Relaxed point defects in Si18C20N4Al5P (Pm)

Each is one defect in a periodic cell, named by the atoms that it adds and removes. Nearby atoms may have rearranged, and its site needn't be the most stable one. Unless it was free, the lattice is the bulk crystal's, which may come from another functional.

Si in place of one N atom (Al20C80N15P4Si73, charge +5), relaxed in r2SCAN:
192
Lattice="10.6704 -6.1731 -0.0008 10.6704 6.1731 -0.0008 -0.0091 0 15.1187" pbc="T T T"
C 8.001 -4.628 1.867
C 13.346 -4.614 1.898
C 10.663 -3.08 1.863
C 16.005 -3.083 1.861
C 8.005 -1.543 1.867
C 13.341 -1.539 1.865
C 5.346 0 1.867
C 10.675 0 1.873
C 16.01 0.001 1.871
C 21.327 0 1.897
C 8.004 1.543 1.867
C 13.341 1.54 1.865
C 10.663 3.081 1.863
C 16.006 3.084 1.861
C 8.002 4.628 1.867
C 13.345 4.616 1.9
Si 1.78 0.001 2.206
Si 12.425 -3.053 2.441
Si 4.483 -1.545 2.448
Si 4.482 1.544 2.448
Si 12.425 3.053 2.441
Si 9.765 -4.602 2.452
Si 7.112 -3.081 2.457
Si 9.775 -1.533 2.469
Si 15.12 -1.54 2.463
Si 7.133 0 2.469
Si 12.452 0 2.466
Si 17.79 0 2.466
Si 9.775 1.533 2.468
Si 15.12 1.541 2.464
Si 7.111 3.081 2.456
Si 9.765 4.602 2.452
N 9.769 -4.605 4.247
N 7.101 -3.077 4.236
N 12.414 -3.054 4.228
N 4.478 -1.547 4.241
N 15.115 -1.547 4.248
N 4.477 1.547 4.24
N 15.116 1.547 4.249
N 7.1 3.076 4.235
N 12.414 3.053 4.229
N 9.769 4.605 4.248
N 9.779 -1.539 4.251
N 7.137 0 4.25
N 12.464 0 4.25
N 17.81 0 4.251
N 9.778 1.538 4.25
Al 13.45 -4.406 4.872
Al 16.025 -3.061 4.948
Al 13.345 -1.517 4.945
Al 5.379 0 4.942
Al 10.68 -0.001 4.946
Al 16.023 -0.001 4.939
Al 21.075 0 4.936
Al 13.345 1.517 4.946
Al 16.025 3.061 4.95
Al 13.448 4.41 4.867
Al 7.956 4.595 4.949
Al 7.956 -4.596 4.95
Al 10.64 -3.056 4.955
Al 8.004 -1.549 4.952
Al 8.004 1.549 4.951
Al 10.64 3.055 4.954
Si 1.9 -0.001 6.292
C 13.274 -4.576 6.911
C 7.998 -4.511 6.91
C 15.912 -3.103 6.943
C 7.994 -1.659 6.913
C 13.318 -1.696 6.907
C 0.181 -0.001 6.875
C 5.49 0 6.866
C 10.791 0 6.874
C 16.114 0 6.867
C 7.994 1.658 6.913
C 13.318 1.694 6.908
C 15.91 3.102 6.944
C 7.997 4.51 6.909
C 13.274 4.575 6.908
C 10.556 -3.062 6.952
C 10.554 3.059 6.951
P 8.833 -3.072 7.526
P 14.235 -3.046 7.54
Si 6.251 -1.55 7.543
Si 11.552 -1.522 7.549
Si 16.887 -1.534 7.536
Al 8.921 0 7.543
Al 14.262 -0.001 7.542
Si 6.252 1.55 7.543
Si 11.552 1.521 7.549
Si 16.887 1.534 7.536
P 14.234 3.044 7.54
P 8.832 3.071 7.527
Al 19.499 -0.001 7.565
Si 11.461 -4.49 7.655
Al 3.811 0.001 7.718
Si 11.459 4.487 7.656
C 8.875 -3.085 9.37
C 14.207 -3.103 9.364
C 6.214 -1.539 9.435
C 11.549 -1.541 9.436
C 16.887 -1.543 9.428
C 6.214 1.539 9.435
C 11.549 1.539 9.436
C 16.887 1.544 9.427
C 8.874 3.084 9.37
C 14.207 3.104 9.364
C 11.543 -4.624 9.471
C 8.883 0 9.513
C 14.212 0 9.507
C 19.567 0 9.511
C 11.542 4.624 9.472
C 3.549 0 9.581
Si 9.747 -4.634 10.082
Si 7.091 -3.085 10.053
Si 12.427 -3.062 10.072
Si 4.457 -1.54 10.091
Si 9.767 -1.522 10.061
Si 15.114 -1.517 10.053
Si 1.773 0 10.095
Si 7.121 0 10.074
Si 12.447 0 10.074
Si 17.778 0 10.067
Si 4.456 1.541 10.091
Si 9.767 1.522 10.061
Si 15.114 1.517 10.053
Si 7.09 3.085 10.053
Si 12.427 3.062 10.071
Si 9.746 4.634 10.081
C 9.769 -4.615 11.97
C 7.114 -3.085 11.95
C 12.451 -3.083 11.959
C 4.441 -1.56 11.975
C 9.774 -1.556 11.96
C 15.107 -1.556 11.955
C 1.754 0 11.979
C 7.093 0.001 11.972
C 12.428 0 11.97
C 17.765 0.001 11.966
C 4.44 1.561 11.975
C 9.773 1.557 11.96
C 15.107 1.558 11.953
C 7.113 3.087 11.95
C 12.451 3.084 11.958
C 9.769 4.616 11.969
Si 11.546 -4.621 12.564
Si 8.882 -3.079 12.578
Si 14.223 -3.082 12.577
Si 6.223 -1.545 12.574
Si 11.546 -1.539 12.572
Si 16.887 -1.548 12.565
Si 3.55 0 12.554
Si 8.881 0 12.558
Si 14.213 0 12.554
Si 19.546 0 12.557
Si 6.223 1.546 12.574
Si 11.545 1.54 12.571
Si 16.887 1.549 12.565
Si 8.881 3.08 12.577
Si 14.222 3.083 12.576
Si 11.546 4.621 12.565
C 11.548 -4.623 14.475
C 8.879 -3.085 14.474
C 14.219 -3.079 14.481
C 6.218 -1.546 14.473
C 11.551 -1.544 14.473
C 16.886 -1.543 14.467
C 3.552 0.001 14.472
C 8.886 0 14.466
C 14.223 0.001 14.462
C 19.549 0.001 14.471
C 6.218 1.547 14.473
C 11.551 1.544 14.472
C 16.885 1.545 14.467
C 8.879 3.086 14.473
C 14.219 3.08 14.48
C 11.548 4.625 14.475
Si 13.332 -4.623 15.03
Si 21.324 0.001 15.028
Si 13.332 4.624 15.03
Si 7.989 -4.624 15.071
Si 5.333 -3.088 15.072
Si 10.651 -3.074 15.069
Si 7.997 -1.539 15.074
Si 13.327 -1.533 15.071
Si 5.341 0 15.066
Si 10.659 0 15.074
Si 15.999 0.001 15.07
Si 7.996 1.539 15.074
Si 13.327 1.534 15.071
Si 5.334 3.089 15.072
Si 10.651 3.075 15.068
Si 7.99 4.624 15.071

Si in place of one N atom (Al20C80N15P4Si73, charge -1), loosely relaxed in r2SCAN:
192
Lattice="10.6704 -6.1731 -0.0008 10.6704 6.1731 -0.0008 -0.0091 0 15.1187" pbc="T T T"
C 13.362 -4.585 1.793
C 21.303 0 1.801
C 13.362 4.585 1.794
C 10.671 -3.093 1.884
C 16.006 -3.077 1.86
C 8.004 -1.543 1.879
C 13.346 -1.537 1.861
C 18.668 -1.542 1.861
C 5.331 0 1.89
C 10.674 0 1.884
C 16.01 0 1.872
C 8.003 1.543 1.879
C 13.346 1.537 1.861
C 18.668 1.541 1.862
C 10.671 3.092 1.884
C 16.006 3.077 1.86
Si 1.792 -0.001 2.297
Si 9.774 -4.643 2.483
Si 7.107 -3.091 2.472
Si 12.458 -3.083 2.475
Si 4.441 -1.56 2.483
Si 9.784 -1.549 2.492
Si 15.119 -1.541 2.477
Si 7.114 -0.001 2.494
Si 12.461 -0.001 2.479
Si 17.789 0 2.477
Si 9.783 1.548 2.492
Si 15.119 1.54 2.477
Si 4.44 1.559 2.483
Si 7.107 3.091 2.472
Si 12.458 3.082 2.475
Si 9.774 4.642 2.483
N 7.097 -3.087 4.244
N 12.45 -2.978 4.242
N 12.45 2.978 4.242
N 7.097 3.086 4.244
N 9.681 -4.596 4.254
N 4.522 -1.619 4.251
N 9.78 -1.547 4.263
N 15.123 -1.529 4.258
N 7.126 -0.001 4.265
N 12.466 0 4.254
N 17.788 -0.001 4.257
N 9.78 1.546 4.263
N 15.123 1.528 4.258
N 4.523 1.618 4.251
N 9.681 4.595 4.254
Si 1.801 0 4.415
Al 10.673 -3.118 4.949
Al 5.305 0 4.945
Al 10.673 3.116 4.95
Al 7.956 -4.6 4.969
Al 16.028 -3.053 4.975
Al 7.999 -1.556 4.96
Al 13.345 -1.507 4.975
Al 10.683 -0.001 4.956
Al 16.022 -0.001 4.966
Al 13.345 1.507 4.975
Al 7.998 1.555 4.96
Al 16.027 3.053 4.975
Al 7.956 4.599 4.969
Al 13.47 -4.366 5.093
Al 21.08 -0.001 5.095
Al 13.47 4.366 5.093
C 7.981 -4.515 6.933
C 7.984 -1.661 6.922
C 13.334 -1.645 6.94
C 5.434 0 6.878
C 10.781 -0.001 6.884
C 16.12 0 6.894
C 13.333 1.645 6.94
C 7.984 1.661 6.922
C 7.981 4.515 6.933
C 13.341 -4.461 7.03
C 10.576 -3.09 6.953
C 15.908 -3.074 6.977
C 0.052 0 7.013
C 10.576 3.089 6.954
C 15.908 3.074 6.976
C 13.341 4.461 7.03
P 8.854 -3.086 7.512
Si 6.213 -1.542 7.532
Si 11.556 -1.543 7.532
Si 16.89 -1.542 7.549
Al 3.567 0 7.535
Al 8.913 0 7.534
Si 6.212 1.542 7.531
Si 11.555 1.543 7.532
Si 16.89 1.542 7.549
P 8.854 3.086 7.512
Si 11.548 -4.624 7.561
P 14.196 -3.057 7.575
Al 14.258 0 7.556
Al 19.55 0 7.6
P 14.197 3.057 7.574
Si 11.549 4.625 7.561
C 8.88 -3.086 9.375
C 14.229 -3.061 9.415
C 6.216 -1.541 9.44
C 11.552 -1.541 9.44
C 6.216 1.541 9.439
C 11.552 1.541 9.44
C 8.88 3.086 9.375
C 14.228 3.062 9.415
C 11.552 -4.624 9.464
C 16.888 -1.538 9.451
C 3.55 0 9.531
C 8.883 0 9.52
C 14.223 0.001 9.534
C 16.888 1.539 9.451
C 11.552 4.625 9.464
C 19.539 0 9.563
Si 7.094 -3.085 10.048
Si 7.094 3.086 10.048
Si 9.772 -4.643 10.064
Si 12.432 -3.08 10.058
Si 4.439 -1.529 10.06
Si 9.773 -1.527 10.053
Si 15.116 -1.518 10.076
Si 1.781 0.001 10.073
Si 7.114 0 10.065
Si 12.451 0 10.067
Si 17.778 0 10.085
Si 4.439 1.53 10.06
Si 9.774 1.528 10.054
Si 15.116 1.52 10.076
Si 12.432 3.082 10.059
Si 9.772 4.643 10.064
C 9.771 -4.613 11.968
C 7.117 -3.084 11.959
C 12.452 -3.08 11.96
C 4.443 -1.558 11.965
C 9.775 -1.555 11.966
C 15.117 -1.547 11.97
C 1.76 0.001 11.979
C 7.096 0.001 11.977
C 12.429 0.001 11.978
C 17.756 0.001 11.98
C 15.116 1.549 11.97
C 4.443 1.559 11.965
C 9.775 1.556 11.966
C 7.117 3.085 11.959
C 12.452 3.081 11.96
C 9.772 4.614 11.968
Si 19.544 0 12.549
Si 11.55 -4.623 12.569
Si 8.888 -3.084 12.584
Si 14.228 -3.077 12.569
Si 6.216 -1.545 12.577
Si 11.551 -1.546 12.578
Si 16.888 -1.545 12.576
Si 3.55 0.001 12.556
Si 8.882 0 12.564
Si 14.22 0.001 12.564
Si 6.216 1.546 12.577
Si 11.551 1.546 12.578
Si 16.887 1.546 12.576
Si 8.888 3.086 12.584
Si 14.228 3.078 12.569
Si 11.55 4.624 12.569
C 14.227 -3.07 14.45
C 19.541 0.001 14.443
C 11.551 -4.625 14.463
C 8.883 -3.086 14.484
C 6.216 -1.544 14.481
C 11.551 -1.545 14.482
C 16.887 -1.544 14.472
C 3.552 0 14.457
C 8.887 0 14.476
C 14.224 0.001 14.466
C 6.216 1.545 14.481
C 11.551 1.546 14.482
C 16.887 1.545 14.472
C 8.883 3.086 14.484
C 14.227 3.071 14.45
C 11.552 4.626 14.463
Si 13.342 -4.609 15.05
Si 10.664 -3.092 15.093
Si 15.996 -3.081 15.081
Si 7.994 -1.543 15.091
Si 13.336 -1.54 15.079
Si 18.663 -1.539 15.079
Si 5.321 0 15.092
Si 10.665 0 15.092
Si 16 0 15.082
Si 21.313 0 15.051
Si 7.994 1.543 15.092
Si 13.336 1.54 15.079
Si 18.662 1.539 15.079
Si 10.664 3.093 15.094
Si 15.996 3.081 15.081
Si 13.342 4.609 15.05

Si in place of one N atom (Al20C80N15P4Si73, charge +2, atomic moments summing to 0.4 μB), loosely relaxed in r2SCAN:
192
Lattice="10.6704 -6.1731 -0.0008 10.6704 6.1731 -0.0008 -0.0091 0 15.1187" pbc="T T T"
C 21.26 -0.002 1.803
C 13.31 -4.627 1.89
C 10.65 -3.079 1.856
C 15.985 -3.09 1.864
C 18.643 -1.552 1.852
C 7.989 -1.542 1.874
C 13.329 -1.538 1.862
C 5.321 -0.001 1.876
C 10.663 -0.001 1.878
C 15.996 -0.001 1.868
C 7.988 1.54 1.874
C 13.329 1.533 1.86
C 18.644 1.55 1.854
C 10.649 3.076 1.855
C 15.986 3.088 1.865
C 13.311 4.62 1.888
Si 9.747 -4.619 2.43
Si 12.423 -3.067 2.449
Si 12.422 3.059 2.446
Si 9.745 4.615 2.429
Si 7.09 -3.084 2.464
Si 4.428 -1.545 2.456
Si 9.766 -1.541 2.475
Si 15.105 -1.543 2.467
Si 1.672 -0.005 2.502
Si 7.104 -0.001 2.48
Si 12.446 -0.002 2.474
Si 17.778 -0.001 2.462
Si 4.426 1.543 2.458
Si 9.765 1.538 2.474
Si 15.105 1.541 2.467
Si 7.089 3.082 2.464
N 9.778 -4.626 4.213
N 7.092 -3.09 4.242
N 12.415 -3.015 4.228
N 4.436 -1.554 4.243
N 17.806 -0.001 4.242
N 15.113 1.54 4.25
N 4.444 1.557 4.245
N 12.413 3.007 4.223
N 7.093 3.088 4.242
N 9.772 4.619 4.212
N 9.768 -1.544 4.255
N 15.114 -1.541 4.25
N 7.108 -0.002 4.26
N 12.464 -0.001 4.256
N 9.767 1.541 4.254
Al 0.128 -0.009 4.65
Al 13.338 4.493 4.829
Al 8.008 -4.622 4.935
Al 13.361 -4.476 4.864
Al 10.646 -3.09 4.938
Al 5.32 -0.001 4.947
Al 10.679 -0.001 4.946
Al 16.03 0 4.94
Al 10.645 3.087 4.937
Al 8.007 4.619 4.935
Al 16.002 -3.071 4.953
Al 7.991 -1.556 4.951
Al 13.342 -1.526 4.957
Al 13.342 1.527 4.957
Al 7.991 1.554 4.951
Al 15.997 3.073 4.953
Si 2 -0.003 6.234
C 0.255 0.002 6.808
C 8.021 -4.515 6.902
C 10.573 -3.065 6.947
C 8.003 -1.659 6.916
C 13.336 -1.68 6.923
C 5.498 0.001 6.876
C 10.796 0.001 6.877
C 16.13 0.001 6.87
C 8.003 1.661 6.916
C 13.336 1.683 6.922
C 10.573 3.066 6.947
C 8.021 4.517 6.903
C 13.321 -4.511 6.974
C 15.926 -3.092 6.954
C 15.926 3.095 6.953
C 13.319 4.517 6.97
P 8.853 -3.077 7.514
Si 6.256 -1.553 7.541
Si 11.567 -1.527 7.54
Si 16.91 -1.534 7.528
Al 8.929 0.001 7.539
Al 14.274 0.002 7.544
Al 19.597 0.002 7.503
Si 11.567 1.528 7.54
Si 16.909 1.537 7.526
Si 6.255 1.555 7.541
P 8.853 3.079 7.514
Si 11.512 -4.507 7.626
P 14.234 -3.061 7.556
P 14.233 3.066 7.55
Si 11.512 4.51 7.626
Al 3.812 0.002 7.733
C 8.885 -3.084 9.367
C 14.23 -3.083 9.393
C 6.22 -1.539 9.441
C 11.558 -1.54 9.436
C 16.9 -1.541 9.426
C 6.221 1.541 9.441
C 11.558 1.541 9.436
C 16.899 1.543 9.425
C 8.885 3.086 9.367
C 14.229 3.087 9.391
C 11.553 -4.624 9.466
C 8.889 0.001 9.515
C 14.227 0.001 9.516
C 19.586 0.001 9.482
C 11.552 4.626 9.466
C 3.562 0.002 9.601
Si 7.1 -3.086 10.049
Si 17.797 0.002 10.046
Si 7.1 3.088 10.049
Si 9.764 -4.637 10.069
Si 12.44 -3.065 10.07
Si 4.459 -1.545 10.103
Si 9.776 -1.524 10.056
Si 15.123 -1.518 10.062
Si 1.779 0.001 10.095
Si 7.125 0.001 10.074
Si 12.458 0.001 10.07
Si 4.459 1.548 10.103
Si 9.776 1.526 10.056
Si 15.123 1.521 10.061
Si 12.44 3.068 10.069
Si 9.763 4.639 10.069
C 17.764 0.001 11.949
C 9.768 -4.616 11.962
C 7.112 -3.085 11.951
C 12.45 -3.084 11.96
C 4.441 -1.56 11.988
C 9.773 -1.555 11.96
C 15.109 -1.555 11.961
C 1.753 0.001 11.981
C 7.093 0.001 11.976
C 12.43 0.001 11.97
C 4.441 1.561 11.988
C 9.773 1.557 11.96
C 15.109 1.556 11.961
C 7.113 3.086 11.95
C 12.45 3.085 11.959
C 9.768 4.617 11.961
Si 11.545 -4.623 12.575
Si 8.881 -3.082 12.577
Si 14.22 -3.081 12.59
Si 6.22 -1.546 12.583
Si 11.547 -1.541 12.573
Si 16.885 -1.544 12.564
Si 3.543 0 12.577
Si 8.881 0.001 12.562
Si 14.216 0 12.559
Si 19.54 0 12.551
Si 6.219 1.547 12.583
Si 11.547 1.542 12.573
Si 16.885 1.545 12.564
Si 8.881 3.083 12.577
Si 14.22 3.082 12.589
Si 11.545 4.624 12.575
C 19.528 0 14.444
C 11.536 -4.626 14.469
C 8.87 -3.084 14.471
C 14.203 -3.088 14.483
C 6.209 -1.545 14.48
C 11.543 -1.543 14.471
C 16.873 -1.546 14.463
C 3.537 -0.001 14.483
C 8.878 0 14.47
C 14.212 0 14.462
C 6.208 1.545 14.48
C 11.543 1.542 14.471
C 16.873 1.546 14.464
C 8.87 3.083 14.471
C 14.204 3.087 14.482
C 11.536 4.625 14.469
Si 21.302 -0.001 15.047
Si 13.309 -4.635 15.089
Si 10.647 -3.082 15.072
Si 15.983 -3.086 15.078
Si 7.986 -1.541 15.083
Si 13.322 -1.539 15.076
Si 18.647 -1.544 15.065
Si 5.318 0 15.082
Si 10.654 -0.001 15.081
Si 15.987 -0.001 15.072
Si 7.986 1.54 15.083
Si 13.321 1.537 15.075
Si 18.648 1.544 15.065
Si 10.647 3.081 15.072
Si 15.984 3.085 15.078
Si 13.309 4.633 15.088

Si in place of one N atom (Al20C80N15P4Si73, charge +4, atomic moments summing to 0.5 μB), relaxed in r2SCAN:
192
Lattice="10.6704 -6.1731 -0.0008 10.6704 6.1731 -0.0008 -0.0091 0 15.1187" pbc="T T T"
C 13.333 -4.624 1.895
C 10.659 -3.082 1.861
C 15.999 -3.087 1.862
C 8.001 -1.543 1.868
C 13.335 -1.542 1.868
C 18.659 -1.549 1.86
C 5.34 -0.001 1.868
C 10.67 -0.001 1.874
C 16.003 -0.001 1.87
C 21.295 -0.002 1.854
C 8 1.541 1.868
C 13.335 1.537 1.866
C 18.659 1.547 1.86
C 10.658 3.079 1.86
C 16 3.084 1.861
C 13.336 4.614 1.889
Si 9.757 -4.611 2.437
Si 12.427 -3.068 2.444
Si 4.464 -1.545 2.444
Si 1.736 -0.008 2.383
Si 4.461 1.542 2.447
Si 12.426 3.06 2.44
Si 9.756 4.607 2.437
Si 7.104 -3.082 2.458
Si 9.774 -1.538 2.469
Si 15.114 -1.543 2.464
Si 7.125 -0.001 2.471
Si 12.449 -0.002 2.469
Si 17.784 -0.001 2.463
Si 9.774 1.534 2.469
Si 15.114 1.541 2.464
Si 7.104 3.08 2.458
N 9.773 -4.609 4.233
N 7.098 -3.082 4.237
N 12.417 -3.07 4.235
N 4.472 -1.543 4.238
N 15.114 -1.547 4.249
N 17.808 -0.001 4.246
N 4.476 1.546 4.241
N 15.114 1.547 4.248
N 7.101 3.081 4.238
N 12.415 3.067 4.231
N 9.771 4.605 4.233
N 9.779 -1.541 4.251
N 7.135 -0.001 4.252
N 12.466 0.001 4.254
N 9.778 1.538 4.251
Al 21.218 -0.003 4.818
Al 13.413 4.49 4.822
Al 7.975 -4.607 4.944
Al 13.434 -4.46 4.864
Al 10.641 -3.065 4.947
Al 16.02 -3.063 4.949
Al 8.002 -1.553 4.95
Al 13.344 -1.527 4.947
Al 5.372 -0.001 4.94
Al 10.682 -0.001 4.946
Al 16.023 0.001 4.938
Al 13.343 1.533 4.947
Al 8.002 1.552 4.95
Al 10.641 3.062 4.947
Al 16.014 3.066 4.949
Al 7.975 4.606 4.944
Si 1.966 0.005 6.333
C 0.214 0.002 6.83
C 8.006 -4.512 6.907
C 13.29 -4.543 6.941
C 10.56 -3.06 6.949
C 15.915 -3.098 6.947
C 7.998 -1.66 6.914
C 13.323 -1.69 6.911
C 5.502 0.001 6.866
C 10.792 0.001 6.875
C 16.118 0.001 6.867
C 7.998 1.661 6.914
C 13.323 1.692 6.91
C 10.559 3.061 6.948
C 15.915 3.1 6.946
C 8.006 4.514 6.907
C 13.286 4.55 6.927
P 8.839 -3.074 7.522
P 14.233 -3.048 7.547
Si 6.256 -1.553 7.541
Si 11.557 -1.522 7.546
Si 16.895 -1.532 7.532
Al 8.923 0.001 7.542
Al 14.264 0.002 7.54
Al 19.531 0.001 7.544
Si 11.557 1.523 7.546
Si 16.894 1.535 7.531
Si 6.255 1.555 7.541
P 8.839 3.075 7.522
P 14.231 3.053 7.54
Si 11.471 -4.489 7.647
Si 11.472 4.492 7.643
Al 3.84 0 7.742
C 8.877 -3.083 9.368
C 14.214 -3.096 9.375
C 6.215 -1.539 9.436
C 11.551 -1.54 9.435
C 16.889 -1.542 9.426
C 6.216 1.541 9.436
C 11.551 1.541 9.435
C 16.889 1.545 9.425
C 8.877 3.084 9.368
C 14.213 3.101 9.37
C 11.543 -4.625 9.468
C 8.883 0.001 9.513
C 14.215 0.001 9.508
C 19.572 0.001 9.501
C 11.543 4.627 9.466
C 3.553 0.001 9.595
Si 9.75 -4.634 10.078
Si 7.093 -3.086 10.052
Si 12.43 -3.063 10.071
Si 4.458 -1.543 10.099
Si 9.769 -1.522 10.06
Si 15.115 -1.516 10.058
Si 1.773 0.001 10.097
Si 7.122 0.001 10.075
Si 12.45 0.001 10.072
Si 17.782 0.001 10.059
Si 4.458 1.546 10.1
Si 9.769 1.523 10.059
Si 15.115 1.518 10.055
Si 7.092 3.088 10.052
Si 12.43 3.066 10.069
Si 9.75 4.635 10.076
C 7.113 -3.085 11.949
C 7.113 3.086 11.949
C 9.767 -4.616 11.966
C 12.449 -3.085 11.958
C 4.44 -1.561 11.981
C 9.772 -1.556 11.959
C 15.106 -1.557 11.958
C 1.752 0 11.98
C 7.092 0.001 11.973
C 12.426 0 11.969
C 17.764 0.001 11.958
C 4.44 1.562 11.982
C 9.773 1.557 11.959
C 15.106 1.558 11.955
C 12.45 3.086 11.956
C 9.767 4.617 11.965
Si 11.544 -4.623 12.573
Si 8.881 -3.081 12.577
Si 14.22 -3.083 12.586
Si 6.221 -1.546 12.578
Si 11.545 -1.541 12.572
Si 16.885 -1.547 12.563
Si 3.545 0 12.566
Si 8.88 0 12.559
Si 14.212 0 12.556
Si 19.543 0 12.557
Si 6.221 1.547 12.578
Si 11.545 1.542 12.572
Si 16.885 1.548 12.563
Si 8.881 3.081 12.577
Si 14.22 3.082 12.584
Si 11.544 4.623 12.572
C 11.543 -4.627 14.475
C 8.875 -3.085 14.473
C 14.211 -3.086 14.484
C 6.214 -1.546 14.475
C 11.547 -1.545 14.471
C 16.879 -1.545 14.464
C 3.545 -0.001 14.476
C 8.883 0 14.467
C 14.218 0 14.463
C 19.541 -0.001 14.46
C 6.214 1.546 14.475
C 11.547 1.543 14.471
C 16.879 1.544 14.464
C 8.875 3.085 14.472
C 14.212 3.083 14.481
C 11.544 4.626 14.474
Si 21.316 -0.002 15.046
Si 13.322 -4.632 15.065
Si 10.651 -3.08 15.069
Si 15.994 -3.086 15.072
Si 7.993 -1.541 15.076
Si 13.324 -1.538 15.073
Si 18.654 -1.547 15.066
Si 5.331 0 15.07
Si 10.658 -0.001 15.075
Si 15.994 -0.001 15.07
Si 7.992 1.539 15.076
Si 13.324 1.536 15.072
Si 18.654 1.545 15.066
Si 10.651 3.079 15.068
Si 15.995 3.084 15.072
Si 13.323 4.628 15.062
